Relaxed structures from a DFT study of interstitial H near the interface of amorphous HfO2 on amorphous InGa3Zn2O8

They can include metastable forms and reference structures, such as a clean host or a free molecule. Learned potentials proposed many of the starting structures, and made any amorphous part.

A periodic cell (Ga60HHf80In20O320Zn40, charge +1), relaxed in HSE06:
521
Lattice="11 11 0 -11 11 0 0 0 25.96" pbc="T T T"
O -4.737 8.397 0.008
O 6.251 8.411 0.011
Ga 0.854 4.854 0.169
Ga 0.855 15.853 0.162
O 0.635 1.345 0.396
O 0.63 12.345 0.398
Ga -9.206 9.367 0.563
Ga 1.789 9.373 0.561
O 4.495 5.753 0.731
O -6.708 10.989 0.668
O 4.277 10.993 0.663
O 4.5 16.75 0.73
O 0.473 8.104 0.846
O -0.737 5.852 0.936
O -7.573 8.461 0.908
O 3.421 8.465 0.907
O -0.734 16.851 0.93
O 0.465 19.11 0.853
Zn -6.239 12.892 0.993
Zn 4.757 12.893 0.991
In -1.25 2.437 1.104
In -1.249 13.439 1.105
O -3.295 9.968 1.294
O 7.713 9.962 1.294
O 1.812 5.516 1.656
O -3.826 5.851 1.703
Zn 7.289 11.847 1.691
Zn -3.712 11.851 1.698
O 1.813 16.514 1.651
O -3.828 16.853 1.7
Zn -3.934 7.965 1.775
Zn 7.063 7.97 1.772
In -1.227 9.803 1.831
In 9.781 9.798 1.824
O -9.959 10.378 1.955
O 1.032 10.377 1.957
Ga -6.509 9.774 2.096
Ga 4.485 9.776 2.089
Ga -9.599 12.292 2.145
Ga 1.398 12.29 2.146
O -4.789 13.623 2.143
O 6.212 13.62 2.137
Zn -5.311 15.584 2.067
Zn 5.69 15.578 2.07
O -7.85 13.028 2.195
O 3.145 13.027 2.19
Ga 0.496 6.777 2.257
Ga 0.499 17.773 2.255
O 0.587 3.025 2.4
In 3.451 6.77 2.441
O -2 7.783 2.353
O 0.582 14.022 2.404
In 3.455 17.762 2.444
O -2.002 18.778 2.351
O -2.098 3.728 2.548
Ga -2.115 5.616 2.53
O -1.663 11.855 2.476
O 9.345 11.852 2.469
O -2.095 14.734 2.549
Ga -2.116 16.622 2.527
Zn 2.605 3.85 2.69
Zn 2.598 14.846 2.694
O -5.792 8.074 2.858
O 5.203 8.078 2.856
O 5.766 11.049 2.973
O -5.231 11.05 2.994
O 1.709 7.849 3.141
O 1.712 18.846 3.14
O 4.213 4.916 3.365
O 4.209 15.906 3.364
O -0.415 5.794 3.543
O -7.664 10.162 3.48
O 3.334 10.168 3.478
O -0.416 16.794 3.539
Zn -3.458 13.891 3.606
Zn 7.541 13.881 3.606
Ga -9.497 9.651 3.726
Ga 1.503 9.653 3.73
Zn -6.962 12.007 3.708
Zn 4.042 12.011 3.707
Ga 0.148 4.069 3.886
Ga 0.137 15.068 3.888
O -0.72 9.634 3.981
O -0.716 20.633 3.976
O 1.159 11.749 4.093
O -9.838 11.751 4.089
O -2.819 6.045 4.299
O -2.821 17.043 4.299
In -1.967 7.954 4.497
Ga -4.259 10.645 4.475
Ga 6.733 10.643 4.457
In -0.925 11.781 4.504
In 10.076 11.785 4.496
In -1.973 18.956 4.489
O 1.884 4.271 4.564
O 1.873 15.273 4.567
Ga -5.567 7.866 4.705
Ga 5.423 7.872 4.704
O -3.921 8.879 4.691
O 7.074 8.879 4.683
O 3.46 6.905 4.88
O 8.016 11.949 4.938
O 3.462 17.888 4.877
O -0.766 2.959 5.032
O -2.979 11.947 4.96
O -0.771 13.953 5.036
Ga 3.442 5.064 5.149
O -4.397 14.557 5.1
O 6.598 14.561 5.091
Ga 3.44 16.046 5.151
O -7.314 12.913 5.312
O 3.674 12.961 5.282
Ga -3.789 5.186 5.553
O 1.597 9.299 5.586
Ga -3.796 16.191 5.551
O 1.601 20.3 5.584
O -5.106 6.434 5.72
O 5.884 6.435 5.712
O -5.121 11.225 5.997
O 5.849 11.236 5.959
In -9.111 12.229 6.027
In 1.895 12.25 6.019
Ga 2.748 8.028 6.125
Ga 2.745 19.016 6.11
Zn -5.943 13.91 6.161
Zn 5.06 13.906 6.165
O -6.445 8.684 6.321
O 4.558 8.693 6.333
O -1.283 18.891 6.444
O -1.286 7.894 6.459
O -0.207 0.318 6.562
O -0.224 11.314 6.573
Zn -0.001 9.315 6.683
Ga 7.423 12.095 6.748
Zn -0.006 20.314 6.673
Ga -0.567 3.396 6.795
O 4.058 4.533 6.822
Ga -3.555 12.107 6.772
Ga -0.571 14.383 6.801
O 4.059 15.531 6.831
Ga -6.28 10.37 7.082
Ga 4.724 10.379 7.098
O 1.035 2.632 7.312
O -0.457 5.14 7.292
O -3.049 5.163 7.267
O 1.029 13.624 7.323
O -0.478 16.128 7.286
O -3.068 16.182 7.272
Zn -5.356 7.232 7.412
Zn 5.651 7.244 7.404
O -7.982 10.98 7.41
O 3.012 11.006 7.387
O -1.923 2.328 7.57
Ga -1.868 6.584 7.611
O -4.693 13.319 7.58
O -1.932 13.313 7.585
O 6.308 13.315 7.571
Ga -1.895 17.608 7.608
O 2.038 7.431 7.71
O 2.043 18.42 7.701
O -2.726 10.758 7.818
O 8.285 10.761 7.773
O -3.591 7.603 8.229
O 7.393 7.645 8.22
Ga -1.106 11.631 8.213
Ga 9.884 11.653 8.182
Zn 0.916 16.883 8.247
Zn 0.926 5.898 8.273
O -5.26 10.246 8.599
O 5.764 10.392 8.594
In -3.324 3.598 8.68
Ga 4.19 4.701 8.747
O 0.396 9.804 8.674
In -3.316 14.615 8.683
O 0.399 20.776 8.656
Ga -3.519 9.36 8.833
Ga 7.431 9.414 8.838
Ga 4.192 15.658 8.758
O -6.464 6.672 8.899
O 4.537 6.675 8.882
Ga -8.828 10.323 8.909
Ga 2.189 10.348 8.901
Zn 1.75 2.66 9.015
Zn 1.765 13.655 9.024
O -0.804 6.886 9.221
Zn 5.466 12.525 9.178
Zn -5.597 12.72 9.207
O -7.261 13.914 9.152
O 3.757 13.866 9.152
O -0.82 17.879 9.198
Ga 2.847 7.402 9.442
Ga 2.827 18.362 9.438
O -5.006 15.643 9.532
O 5.99 15.636 9.549
O 2.374 5.469 9.592
O 3.441 9.187 9.587
O 2.363 16.443 9.576
O -7.613 9.16 9.688
Ga -0.266 8.673 10.019
O -9.083 11.775 9.96
O 1.932 11.781 9.978
O -1.143 11.974 10.05
O 9.883 11.989 10.014
Ga -0.303 19.664 9.99
O -2.048 9.307 10.138
O 8.931 9.318 10.106
O -3.861 13.09 10.125
O 7.159 13.065 10.103
In -4.68 6.617 10.182
In 6.315 6.64 10.182
O -2.139 4.152 10.44
Ga -6.062 9.914 10.409
O -4.558 8.79 10.476
O 6.415 8.828 10.47
O -2.139 15.151 10.452
O 1.343 7.817 10.608
O 1.306 18.782 10.58
Ga -1.444 5.851 10.686
Ga 4.857 9.879 10.676
O -6.23 11.703 10.684
Ga -1.452 16.858 10.673
O 1.154 3.139 10.776
O 4.82 11.697 10.767
O 1.104 14.154 10.76
Ga -2.745 11.938 11.021
Ga 8.297 11.944 11.007
Zn -10.558 11.416 11.108
Zn 0.457 11.44 11.13
O -2.866 6.833 11.177
In -7.748 12.989 11.21
In 3.315 12.994 11.198
O -2.859 17.852 11.158
Ga 1.862 4.818 11.393
Ga 1.829 15.806 11.395
Zn -3.72 14.499 11.601
Zn 7.265 14.482 11.585
O 3.535 4 11.713
O -0.016 5.301 11.69
Ga -3.031 8.789 11.668
Ga 7.944 8.811 11.661
O 3.524 15.024 11.68
O -0.036 16.333 11.699
O 0.07 20.574 11.824
O -5.934 6.708 11.883
O 5.102 6.651 11.873
O 0.088 9.59 11.853
In -0.691 3.131 12.057
In -0.7 14.135 12.053
O -3.456 10.699 12.197
O 7.69 10.69 12.198
O 4.527 9.359 12.387
O -6.122 9.623 12.428
Ga 4.736 5.039 12.537
Ga 1.151 8.024 12.496
O -2.612 13.079 12.515
O 8.386 13.099 12.5
Ga 4.706 16.063 12.521
Ga 1.126 19.015 12.456
H -5.373 10.227 12.564
O 0.017 1.265 12.806
O 2.118 6.299 12.815
O 0.024 12.287 12.83
O 2.108 17.302 12.807
O -8.146 11.908 12.931
O 2.852 11.961 12.931
O -4.766 15.103 13.003
O 6.215 15.143 12.966
Zn -5.189 7.896 13.243
Zn 5.706 8.045 13.187
O 1.28 14.72 13.347
O 1.27 3.674 13.37
O -0.381 7.387 13.405
O 7.613 8.246 13.35
O -3.328 8.255 13.368
O -0.372 18.424 13.444
Zn -0.568 10.411 13.482
Zn -0.598 21.391 13.459
Zn -7.552 10.189 13.641
Zn 3.473 10.222 13.629
O -1.292 4.199 13.81
O -1.292 15.198 13.816
Hf 0.273 5.498 13.873
Hf 0.254 16.518 13.874
O 2.21 19.636 13.916
O 2.126 8.609 14.049
Hf 1.582 1.89 14.121
Hf -3.552 11.845 14.124
Hf 7.433 11.788 14.088
Hf 1.603 12.946 14.11
O 4.301 5.238 14.378
O 4.304 16.262 14.368
Zn -2.068 18.486 14.527
Zn -2.015 7.468 14.56
Hf 3.193 6.925 14.712
O -2.048 10.701 14.715
O 8.949 10.671 14.722
O -5.246 13.029 14.747
O 5.759 13.024 14.706
Hf 3.179 17.931 14.692
O -6.071 7.957 14.93
O 4.937 7.933 14.969
O -10.436 10.781 15.037
Hf 5.727 15.01 15.049
O 0.55 10.773 15.071
Hf -5.272 15.02 15.074
O -4.863 10.614 15.252
O 6.142 10.612 15.27
O 8.497 13.121 15.332
O 1.672 5.682 15.367
O -2.493 13.142 15.358
O 1.665 16.706 15.361
O -7.691 10.561 15.541
O 3.311 10.588 15.525
O -7.948 13.42 15.503
O 3.074 13.466 15.495
O -3.679 5.046 15.586
O -0.915 5.94 15.612
O -3.68 16.058 15.617
O -0.92 16.948 15.616
O 0.434 2.16 15.777
Hf -1.869 4.083 15.805
O 0.46 13.165 15.778
Hf -1.869 15.105 15.822
O -3.033 7.904 16.149
Hf -1.023 11.845 16.117
Hf 9.956 11.838 16.106
Hf -6.391 11.973 16.13
Hf 4.624 11.985 16.111
Hf 1.595 9.446 16.163
Hf -9.427 9.469 16.2
O -3.028 18.9 16.152
Hf -4.824 8.866 16.438
Hf 6.176 8.851 16.433
O 2.728 7.676 16.601
O 2.73 18.72 16.57
O 0.004 8.101 16.71
O 0.009 19.1 16.713
O -0.041 4.105 17.046
O 5.413 14.939 17.031
O -0.039 15.107 17.05
Hf 0.681 6.19 17.08
O -5.593 14.95 17.057
Hf 0.673 17.187 17.084
Hf 1.838 2.981 17.158
Hf 1.853 13.984 17.159
O -5.512 7.179 17.529
O -0.892 10.377 17.503
O 10.138 10.374 17.495
O 5.5 7.174 17.559
O -5.049 12.199 17.621
O 5.958 12.198 17.613
O -2.555 4.268 17.714
Hf -1.86 8.489 17.748
O -2.549 15.266 17.733
Hf -1.859 19.488 17.747
Hf -4.148 5.607 17.809
Hf -4.149 16.606 17.83
O -1.467 1.823 17.878
O -6.062 9.705 17.911
O -3.516 9.684 17.905
O 4.954 9.694 17.923
O 7.501 9.69 17.9
O -8.868 10.117 17.911
O 2.165 10.086 17.897
O -1.451 12.826 17.888
O -7.499 12.867 17.895
O 3.511 12.863 17.88
O 2.173 4.822 18.01
O 2.178 15.835 18
Hf -7.305 8.066 18.437
Hf 3.696 8.065 18.445
O 1.056 1.789 18.574
O 1.074 12.777 18.564
O -2.76 6.839 18.677
O -2.752 17.839 18.685
Hf -5.722 13.826 18.82
Hf 5.285 13.826 18.807
Hf -0.936 3.64 18.901
O -0.244 5.754 18.907
Hf -0.928 14.638 18.911
O -0.241 16.755 18.914
O 1.667 7.505 18.99
O 1.669 18.509 18.975
Hf -4.59 10.932 19.226
Hf 6.411 10.926 19.215
Hf -0.922 11.409 19.26
Hf 10.077 11.415 19.253
Hf -8.325 11.51 19.339
Hf 2.682 11.493 19.317
O 6.086 15.748 19.422
O -0.862 8.425 19.546
O -4.896 15.732 19.451
O -0.857 19.427 19.546
O 3.84 6.425 19.665
O 3.843 17.437 19.659
O -4.084 13.079 19.808
O 6.918 13.086 19.803
Hf 1.78 5.616 19.923
Hf 1.784 16.62 19.92
O -6.372 11.93 19.993
O 4.634 11.928 19.982
O -7.731 9.41 20.083
O 3.273 9.405 20.091
O -2.637 10.796 20.112
O 8.367 10.797 20.11
O -10.222 10.784 20.182
O 0.786 10.774 20.17
O 0.727 3.897 20.328
O -2.136 4.517 20.267
O 0.746 14.893 20.32
O -2.122 15.515 20.287
Hf -1.54 6.495 20.446
O -6.808 14.436 20.445
O 4.195 14.435 20.432
O -1.125 2.073 20.45
Hf 0.97 8.762 20.511
O -1.106 13.068 20.452
Hf -1.537 17.5 20.453
Hf 0.969 19.768 20.509
O -4.86 9.747 20.928
O 6.142 9.746 20.923
O -8.636 12.604 21.141
O 2.376 12.588 21.132
Hf 4.729 5.322 21.196
Hf 4.736 16.319 21.181
O 0.408 6.787 21.267
O -2.94 7.684 21.322
Hf -3.423 14.281 21.28
Hf 7.597 14.266 21.283
O 0.415 17.789 21.264
O -2.94 18.686 21.325
Hf 0.558 2.286 21.534
Hf 0.578 13.278 21.528
O 2.654 5.595 21.747
O 2.661 16.599 21.741
Hf -2.898 9.626 21.805
Hf 8.099 9.63 21.801
Hf -6.627 9.05 21.869
Hf 4.375 9.052 21.869
O -0.732 9.473 21.929
O -0.731 20.466 21.93
O -4.37 4.912 21.979
O -5.716 7.182 22.004
O 5.281 7.185 22.009
Hf -6.793 13.011 22.016
Hf 4.216 13.006 22.001
O -4.375 15.92 21.997
O 2.28 8.438 22.141
O 2.283 19.439 22.136
O -1.875 5.718 22.483
O -6.768 10.965 22.531
O 4.244 10.967 22.53
O -4.784 13.159 22.513
O 6.225 13.153 22.51
O -1.873 16.732 22.501
O -2.301 2.806 22.919
Hf -3.775 6.684 22.945
O -2.31 13.807 22.908
O -6.772 14.973 22.907
O 4.233 14.969 22.896
Hf -3.777 17.694 22.954
O 0.478 3.464 23.131
Hf 1.627 6.771 23.074
O 0.485 14.458 23.124
Hf 1.631 17.771 23.072
O 0.426 0.934 23.238
O 0.426 11.932 23.234
O -3.843 8.722 23.465
O 7.142 8.734 23.459
O -2.335 10.747 23.487
O 8.666 10.747 23.482
Hf -0.343 10.15 23.736
Hf -0.342 21.149 23.735
Hf -1.336 4.358 23.846
Hf -1.327 15.345 23.832
O 0.337 8.211 23.973
O -6.739 8.925 24.015
O 4.25 8.927 24.015
O -7.832 12.711 24.028
O 3.166 12.711 24.02
O 0.348 19.212 23.975
O 3.089 6.36 24.408
Hf -3.905 13.227 24.411
Hf 7.096 13.22 24.411
O 3.092 17.358 24.406
O 0.297 5.793 24.501
O -5.224 5.972 24.463
O 5.774 5.979 24.469
O 0.296 16.791 24.494
Hf -7.073 10.861 24.566
Hf 3.926 10.864 24.563
Hf 1.269 2.173 24.676
O -2.558 6.665 24.737
O -4.917 11.324 24.702
O 6.081 11.322 24.707
Hf 1.271 13.167 24.675
Hf 4.131 4.492 24.787
Hf 4.133 15.486 24.775
O -2.573 17.706 24.75
O -2.986 3.972 25.003
O -9.071 10.31 24.974
O 1.918 10.316 24.97
O -2.98 14.983 24.992
Hf -3.511 9.94 25.13
Hf 7.491 9.94 25.129
Hf -0.818 7.362 25.387
Hf -6.383 7.458 25.358
Hf 4.612 7.465 25.358
O -5.584 14.021 25.412
O 5.412 14.017 25.406
Hf -0.815 18.362 25.384
O -0.337 3.497 25.527
O 2.32 3.824 25.469
O -1.406 9.421 25.492
O -0.336 14.495 25.522
O 2.32 14.823 25.461
O -1.401 20.425 25.487
Zn -3.788 5.515 25.795
Zn -3.781 16.521 25.792
O 8.216 12.341 25.894
O -2.787 12.352 25.898
